Relaxed structures: I-4 Zr3Te(100) on Fm-3m MgO(100)

1 cell of Zr3Te(100) on 8 of MgO(100), with [001] along [011]; the film is strained by +4.8% and +4.1% in the plane and −3.9% along its normal. The learned potential PET-MAD placed the film on the substrate, for up to three pairs of terminations. DFT then relaxed up to 6 Å on each side of the interface, with the rest of the substrate held and the rest of the film rigid, and the same atoms of each slab alone.

The strained slab of I-4 Zr3Te(100) alone (12 Te and 36 Zr atoms), relaxed in r2SCAN+rVV10:
48
Lattice="5.9181 0 0 0 11.8363 0 0 0 28.8" pbc="T T F"
Zr 4.437 7.661 6.769
Te 2.935 5.194 6.941
Zr 1.22 9.962 7.054
Zr 0.04 4.791 7.369
Te 2.976 0.46 7.74
Zr 0.017 1.012 8.02
Zr 1.088 7.432 8.416
Zr 4.311 9.696 8.778
Zr 2.528 3.116 9.021
Zr 4.238 6.183 9.554
Te 5.522 3.301 9.791
Zr 1.313 10.942 9.918
Zr 4.179 0.74 10.622
Te 2.551 8.285 10.758
Zr 1.335 5.372 10.959
Zr 5.498 8.574 11.474
Zr 1.493 1.845 11.834
Zr 3.926 4.063 12.113
Te 5.858 11.269 12.649
Zr 2.913 10.476 12.691
Zr 2.918 7.028 13.302
Te 5.86 6.236 13.353
Zr 3.918 1.601 13.888
Zr 1.5 3.825 14.162
Zr 5.584 8.992 14.538
Zr 1.377 0.245 15.064
Te 2.615 9.219 15.294
Zr 4.177 4.942 15.351
Zr 1.221 6.641 16.109
Te 5.576 2.368 16.16
Zr 4.333 11.341 16.396
Zr 2.624 2.596 16.921
Zr 4.453 7.726 17.258
Zr 0.966 9.971 17.543
Te 2.906 5.29 18.048
Zr 5.884 4.555 18.224
Te 2.849 0.321 18.833
Zr 5.809 1.11 18.799
Zr 1.119 7.523 19.303
Zr 4.385 9.695 19.535
Zr 2.421 3.077 19.962
Zr 4.24 6.234 20.441
Zr 1.138 10.711 20.681
Te 5.345 3.273 20.949
Zr 4.408 0.28 21.367
Zr 1.135 5.696 21.563
Te 2.693 8.357 21.857
Zr 5.694 8.328 22.046

The interface (72 Mg, 72 O, 12 Te and 36 Zr atoms), relaxed in r2SCAN+rVV10:
192
Lattice="5.9181 0 0 0 11.8363 0 0 0 48" pbc="T T F"
Mg 2.956 0 6.948
Mg 5.915 0 6.948
O 1.477 1.479 6.932
O 4.436 1.479 6.932
Mg 2.956 2.959 6.948
Mg 5.915 2.959 6.948
O 1.477 4.438 6.932
O 4.436 4.438 6.932
Mg 2.956 5.918 6.948
Mg 5.915 5.918 6.948
O 1.477 7.397 6.932
O 4.436 7.397 6.932
Mg 2.956 8.877 6.948
Mg 5.915 8.877 6.948
O 1.477 10.357 6.932
O 4.436 10.357 6.932
Mg 1.477 1.479 9.036
Mg 4.436 1.479 9.036
Mg 1.477 4.439 9.036
Mg 4.436 4.439 9.036
Mg 1.477 7.397 9.036
Mg 4.436 7.397 9.036
Mg 1.477 10.357 9.036
Mg 4.436 10.357 9.036
O 2.956 0 9.055
O 5.915 0 9.055
O 2.956 2.959 9.055
O 5.915 2.959 9.055
O 2.956 5.918 9.055
O 5.915 5.918 9.055
O 2.956 8.877 9.055
O 5.915 8.877 9.055
Mg 2.957 0 11.13
Mg 5.916 0 11.13
O 1.478 1.479 11.148
O 4.437 1.479 11.148
Mg 2.957 2.959 11.13
Mg 5.916 2.959 11.13
O 1.478 4.438 11.148
O 4.437 4.438 11.148
Mg 2.957 5.918 11.13
Mg 5.916 5.918 11.13
O 1.478 7.397 11.148
O 4.437 7.397 11.148
Mg 2.957 8.877 11.13
Mg 5.916 8.877 11.13
O 1.478 10.356 11.148
O 4.437 10.356 11.148
O 0 0 13.23
O 2.959 0 13.23
Mg 1.48 1.48 13.23
Mg 4.439 1.48 13.23
O 0 2.959 13.23
O 2.959 2.959 13.23
Mg 1.48 4.439 13.23
Mg 4.439 4.439 13.23
O 0 5.918 13.23
O 2.959 5.918 13.23
Mg 1.48 7.398 13.23
Mg 4.439 7.398 13.23
O 0 8.877 13.23
O 2.959 8.877 13.23
Mg 1.48 10.357 13.23
Mg 4.439 10.357 13.23
Mg 0 0 15.323
Mg 2.959 0 15.323
O 1.48 1.48 15.323
O 4.439 1.48 15.323
Mg 0 2.959 15.323
Mg 2.959 2.959 15.323
O 1.48 4.439 15.323
O 4.439 4.439 15.323
Mg 0 5.918 15.323
Mg 2.959 5.918 15.323
O 1.48 7.398 15.323
O 4.439 7.398 15.323
Mg 0 8.877 15.323
Mg 2.959 8.877 15.323
O 1.48 10.357 15.323
O 4.439 10.357 15.323
O 0 0 17.415
O 2.959 0 17.415
Mg 1.48 1.48 17.415
Mg 4.439 1.48 17.415
O 0 2.959 17.415
O 2.959 2.959 17.415
Mg 1.48 4.439 17.415
Mg 4.439 4.439 17.415
O 0 5.918 17.415
O 2.959 5.918 17.415
Mg 1.48 7.398 17.415
Mg 4.439 7.398 17.415
O 0 8.877 17.415
O 2.959 8.877 17.415
Mg 1.48 10.357 17.415
Mg 4.439 10.357 17.415
O 1.48 1.481 19.503
O 4.444 1.484 19.515
Mg 0.005 2.96 19.52
Mg 2.962 2.956 19.519
O 1.484 4.437 19.528
O 4.443 4.43 19.53
Mg 0.006 5.912 19.522
Mg 2.961 5.917 19.517
O 1.479 7.393 19.508
O 4.445 7.39 19.504
Mg 0.002 8.879 19.507
Mg 2.96 8.877 19.512
O 1.482 10.353 19.508
O 4.439 10.359 19.507
Mg 0.001 11.831 19.508
Mg 2.962 11.832 19.513
O 0.019 0.008 21.598
O 2.945 0.011 21.606
Mg 1.475 1.459 21.574
Mg 4.455 1.462 21.611
O 2.94 2.926 21.629
Mg 4.446 4.431 21.636
O 0 5.916 21.649
O 2.977 5.937 21.605
Mg 1.468 7.42 21.604
Mg 4.459 7.416 21.578
O 2.978 8.863 21.601
O 5.904 8.866 21.595
Mg 4.446 10.345 21.612
Mg 1.474 10.354 21.614
O 0.036 2.948 21.66
Mg 1.494 4.424 21.651
O 4.46 1.436 23.633
Mg 2.955 6.015 23.633
O 1.475 7.429 23.62
Mg 3.026 2.85 23.725
O 4.399 4.457 23.665
Mg 2.911 8.935 23.738
O 4.436 10.327 23.653
O 1.479 10.38 23.654
Mg 3.014 11.771 23.724
Mg 5.867 2.955 23.817
O 1.576 4.405 23.813
Mg 0.061 5.916 23.79
Mg 0.044 8.923 23.805
Mg 5.865 11.772 23.755
O 4.444 7.441 24.003
O 1.469 1.4 24.073
Zr 2.76 4.55 26.021
Zr 1.458 1.147 26.319
Zr 4.307 7.336 26.259
Te 5.688 4.662 26.547
Te 2.623 9.747 26.94
Zr 4.176 2.191 27.173
Zr 1.471 6.865 27.427
Zr 5.582 9.986 27.756
Zr 1.524 3.29 28.531
Zr 4.056 5.537 28.766
Te 0.06 0.797 29.041
Zr 3.027 0.09 29.102
Zr 3.022 8.523 29.654
Te 0.032 7.787 29.791
Zr 4.064 3.003 30.376
Zr 1.539 5.364 30.705
Zr 5.686 10.441 30.985
Zr 1.479 1.694 31.511
Te 2.718 10.667 31.74
Zr 4.279 6.391 31.797
Te 5.679 3.817 32.607
Zr 1.323 8.09 32.555
Zr 4.435 0.954 32.843
Zr 2.726 4.045 33.367
Zr 4.554 9.212 33.739
Zr 1.07 11.43 34.018
Zr 0.056 6.007 34.596
Te 3.001 6.8 34.554
Zr 0.061 2.559 35.207
Te 3.003 1.767 35.258
Zr 1.062 8.968 35.793
Zr 4.561 11.192 36.067
Zr 2.719 4.506 36.383
Zr 4.404 7.617 36.971
Te 5.678 4.742 37.139
Zr 1.341 0.434 37.249
Zr 4.375 2.139 37.987
Te 2.716 9.717 38.109
Zr 1.445 6.82 38.359
Zr 5.633 9.891 38.892
Zr 1.575 3.333 39.132
Zr 4.194 5.474 39.486
Zr 3.132 0.204 39.851
Te 0.172 0.752 40.118
Zr 3.001 8.194 40.532
Zr 4.238 3.009 40.9
Te 0.016 7.776 40.961
Zr 1.655 5.366 41.149

The strained slab of I-4 Zr3Te(100) alone (12 Te and 36 Zr atoms), relaxed in r2SCAN+rVV10:
48
Lattice="5.9181 0 0 0 11.8363 0 0 0 28.8" pbc="T T F"
Zr 2.82 4.592 6.826
Te 5.735 4.737 6.986
Zr 1.702 0.89 7.447
Zr 4.225 7.438 7.376
Te 2.501 9.802 7.873
Zr 4.296 2.316 8.147
Zr 1.449 6.795 8.344
Zr 5.465 9.923 8.772
Zr 1.567 3.309 9.319
Zr 4.165 5.394 9.52
Zr 3.043 0.101 10.033
Te 0.087 0.797 9.963
Zr 3.039 8.464 10.543
Te 0.043 7.724 10.71
Zr 4.073 3.028 11.287
Zr 1.595 5.32 11.575
Zr 5.731 10.398 11.888
Zr 1.524 1.651 12.414
Te 2.762 10.624 12.644
Zr 4.324 6.347 12.701
Te 5.723 3.773 13.511
Zr 1.368 8.046 13.459
Zr 4.48 0.91 13.747
Zr 2.771 4.001 14.271
Zr 4.599 9.169 14.643
Zr 1.114 11.387 14.922
Zr 0.101 5.963 15.499
Te 3.046 6.757 15.458
Zr 0.106 2.516 16.11
Te 3.048 1.723 16.162
Zr 1.106 8.925 16.697
Zr 4.606 11.149 16.97
Zr 2.764 4.463 17.286
Zr 4.449 7.573 17.875
Te 5.722 4.699 18.043
Zr 1.386 0.391 18.153
Zr 4.42 2.096 18.891
Te 2.76 9.674 19.012
Zr 1.489 6.777 19.262
Zr 5.678 9.848 19.795
Zr 1.62 3.289 20.035
Zr 4.239 5.431 20.389
Zr 3.177 0.16 20.755
Te 0.216 0.708 21.022
Zr 3.046 8.151 21.436
Zr 4.282 2.966 21.804
Te 0.061 7.733 21.865
Zr 1.699 5.322 22.052

The interface (72 Mg, 72 O, 12 Te and 36 Zr atoms), relaxed in r2SCAN+rVV10:
192
Lattice="5.9181 0 0 0 11.8363 0 0 0 48" pbc="T T F"
Mg 2.956 0 6.74
Mg 5.915 0 6.74
O 1.477 1.479 6.724
O 4.436 1.479 6.724
Mg 2.956 2.959 6.74
Mg 5.915 2.959 6.74
O 1.477 4.438 6.724
O 4.436 4.438 6.724
Mg 2.956 5.918 6.74
Mg 5.915 5.918 6.74
O 1.477 7.397 6.724
O 4.436 7.397 6.724
Mg 2.956 8.877 6.74
Mg 5.915 8.877 6.74
O 1.477 10.357 6.724
O 4.436 10.357 6.724
O 2.956 0 8.847
O 5.915 0 8.847
Mg 1.477 1.479 8.828
Mg 4.436 1.479 8.828
O 2.956 2.959 8.847
O 5.915 2.959 8.847
Mg 1.477 4.439 8.828
Mg 4.436 4.439 8.828
O 2.956 5.918 8.847
O 5.915 5.918 8.847
Mg 1.477 7.397 8.828
Mg 4.436 7.397 8.828
O 2.956 8.877 8.847
O 5.915 8.877 8.847
Mg 1.477 10.357 8.828
Mg 4.436 10.357 8.828
Mg 2.957 0 10.923
Mg 5.916 0 10.923
O 1.478 1.479 10.94
O 4.437 1.479 10.94
Mg 2.957 2.959 10.923
Mg 5.916 2.959 10.923
O 1.478 4.438 10.94
O 4.437 4.438 10.94
Mg 2.957 5.918 10.923
Mg 5.916 5.918 10.923
O 1.478 7.397 10.94
O 4.437 7.397 10.94
Mg 2.957 8.877 10.923
Mg 5.916 8.877 10.923
O 1.478 10.356 10.94
O 4.437 10.356 10.94
O 0 0 13.023
O 2.959 0 13.023
Mg 1.48 1.48 13.023
Mg 4.439 1.48 13.023
O 0 2.959 13.023
O 2.959 2.959 13.023
Mg 1.48 4.439 13.023
Mg 4.439 4.439 13.023
O 0 5.918 13.023
O 2.959 5.918 13.023
Mg 1.48 7.398 13.023
Mg 4.439 7.398 13.023
O 0 8.877 13.023
O 2.959 8.877 13.023
Mg 1.48 10.357 13.023
Mg 4.439 10.357 13.023
Mg 0 0 15.115
Mg 2.959 0 15.115
O 1.48 1.48 15.115
O 4.439 1.48 15.115
Mg 0 2.959 15.115
Mg 2.959 2.959 15.115
O 1.48 4.439 15.115
O 4.439 4.439 15.115
Mg 0 5.918 15.115
Mg 2.959 5.918 15.115
O 1.48 7.398 15.115
O 4.439 7.398 15.115
Mg 0 8.877 15.115
Mg 2.959 8.877 15.115
O 1.48 10.357 15.115
O 4.439 10.357 15.115
O 0 0 17.208
O 2.959 0 17.208
Mg 1.48 1.48 17.208
Mg 4.439 1.48 17.208
O 0 2.959 17.208
O 2.959 2.959 17.208
Mg 1.48 4.439 17.208
Mg 4.439 4.439 17.208
O 0 5.918 17.208
O 2.959 5.918 17.208
Mg 1.48 7.398 17.208
Mg 4.439 7.398 17.208
O 0 8.877 17.208
O 2.959 8.877 17.208
Mg 1.48 10.357 17.208
Mg 4.439 10.357 17.208
Mg 0.004 0.005 19.313
Mg 2.958 0.005 19.315
O 1.481 1.487 19.325
O 4.44 1.483 19.306
Mg 2.961 2.954 19.313
Mg 5.917 2.953 19.315
O 1.479 4.423 19.316
O 4.438 4.434 19.317
Mg 0 5.911 19.302
Mg 2.958 5.912 19.303
O 1.479 7.396 19.292
O 4.439 7.398 19.296
Mg 0.002 8.889 19.301
Mg 2.959 8.888 19.3
O 1.481 10.37 19.309
O 4.44 10.362 19.309
O 2.982 0.021 21.428
O 5.906 0.023 21.426
Mg 4.442 1.478 21.388
Mg 1.474 4.412 21.41
Mg 4.438 4.427 21.426
O 0.011 5.915 21.393
O 2.942 5.918 21.39
Mg 1.476 7.414 21.354
Mg 4.441 7.407 21.362
O 0.022 8.878 21.387
O 2.941 8.876 21.388
Mg 1.486 10.372 21.423
Mg 4.441 10.375 21.415
Mg 1.484 1.477 21.458
O 2.996 2.945 21.462
O 5.882 2.945 21.461
O 4.441 7.388 23.336
O 1.476 4.454 23.418
O 1.494 1.443 23.493
Mg 0.016 5.932 23.462
Mg 2.932 5.941 23.454
Mg 3.006 8.918 23.488
Mg 5.878 8.914 23.509
O 1.482 10.329 23.496
O 4.448 10.376 23.466
Mg 2.877 2.949 23.632
Mg 0.044 11.8 23.559
Mg 2.94 11.791 23.636
Mg 0.07 2.964 23.693
O 4.414 4.504 23.657
O 1.473 7.427 23.722
O 4.462 1.447 23.968
Zr 4.347 4.778 25.879
Zr 1.542 7.206 26.001
Zr 4.563 1.709 26.24
Te 4.444 7.981 26.186
Zr 1.11 3.828 26.773
Te 2.845 11.196 26.933
Zr 0.141 10.051 27.379
Te 2.846 5.765 28.236
Zr 5.82 6.467 28.283
Zr 0.995 1.229 28.449
Zr 4.524 3.357 28.826
Zr 2.748 8.707 28.855
Zr 4.357 11.664 29.495
Te 5.667 8.807 29.956
Zr 1.25 4.382 30.128
Te 2.656 1.869 30.786
Zr 4.223 6.253 30.796
Zr 1.412 10.843 31.022
Zr 5.622 2.097 31.546
Zr 1.531 7.265 31.919
Zr 3.965 9.483 32.198
Te 5.896 4.853 32.734
Zr 2.951 4.059 32.775
Zr 2.957 0.612 33.386
Te 5.898 11.655 33.438
Zr 3.957 7.021 33.973
Zr 1.538 9.245 34.246
Zr 5.622 2.576 34.623
Zr 1.416 5.665 35.149
Te 2.654 2.802 35.378
Zr 4.215 10.362 35.435
Zr 1.26 0.225 36.193
Te 5.615 7.787 36.245
Zr 4.348 4.919 36.424
Zr 2.676 8.01 37.035
Zr 4.476 1.278 37.402
Zr 0.989 3.53 37.632
Te 2.886 10.703 38.235
Zr 5.838 10.012 38.283
Te 2.858 5.676 38.841
Zr 5.832 6.484 38.87
Zr 1.077 1.125 39.334
Zr 4.467 3.276 39.626
Zr 2.626 8.307 40.035
Zr 4.499 11.833 40.379
Zr 1.151 4.199 40.709
Te 5.52 8.705 40.963
Zr 4.338 5.87 41.343

The strained slab of I-4 Zr3Te(100) alone (12 Te and 36 Zr atoms), relaxed in r2SCAN+rVV10:
48
Lattice="5.9181 0 0 0 11.8363 0 0 0 30.24" pbc="T T F"
Te 5.433 7.677 7.09
Zr 4.598 4.765 7.705
Zr 2.444 7.849 7.948
Zr 4.645 1.509 8.455
Zr 1.194 3.654 8.719
Te 2.945 10.793 8.68
Zr 5.917 9.955 9.067
Zr 0.094 6.546 9.774
Te 3.039 5.809 9.888
Zr 1.142 1.008 10.244
Zr 4.559 3.345 10.652
Zr 2.668 8.641 10.841
Zr 4.35 11.636 11.3
Te 5.622 8.765 11.686
Zr 1.337 4.48 11.855
Te 2.672 1.882 12.576
Zr 4.26 6.216 12.559
Zr 1.428 10.856 12.812
Zr 5.638 2.11 13.336
Zr 1.548 7.278 13.708
Zr 3.981 9.496 13.987
Te 5.913 4.866 14.523
Zr 2.967 4.072 14.564
Zr 2.973 0.625 15.176
Te 5.915 11.668 15.227
Zr 3.973 7.034 15.762
Zr 1.554 9.258 16.035
Zr 5.639 2.589 16.412
Zr 1.432 5.678 16.938
Te 2.67 2.815 17.167
Zr 4.232 10.374 17.224
Zr 1.276 0.237 17.983
Te 5.631 7.8 18.034
Zr 4.364 4.932 18.213
Zr 2.692 8.023 18.824
Zr 4.492 1.291 19.191
Zr 1.005 3.543 19.421
Te 2.902 10.716 20.024
Zr 5.854 10.025 20.072
Te 2.874 5.688 20.631
Zr 5.848 6.496 20.659
Zr 1.093 1.138 21.123
Zr 4.483 3.289 21.415
Zr 2.642 8.32 21.824
Zr 4.515 0.01 22.168
Zr 1.167 4.212 22.499
Te 5.536 8.718 22.752
Zr 4.354 5.883 23.133
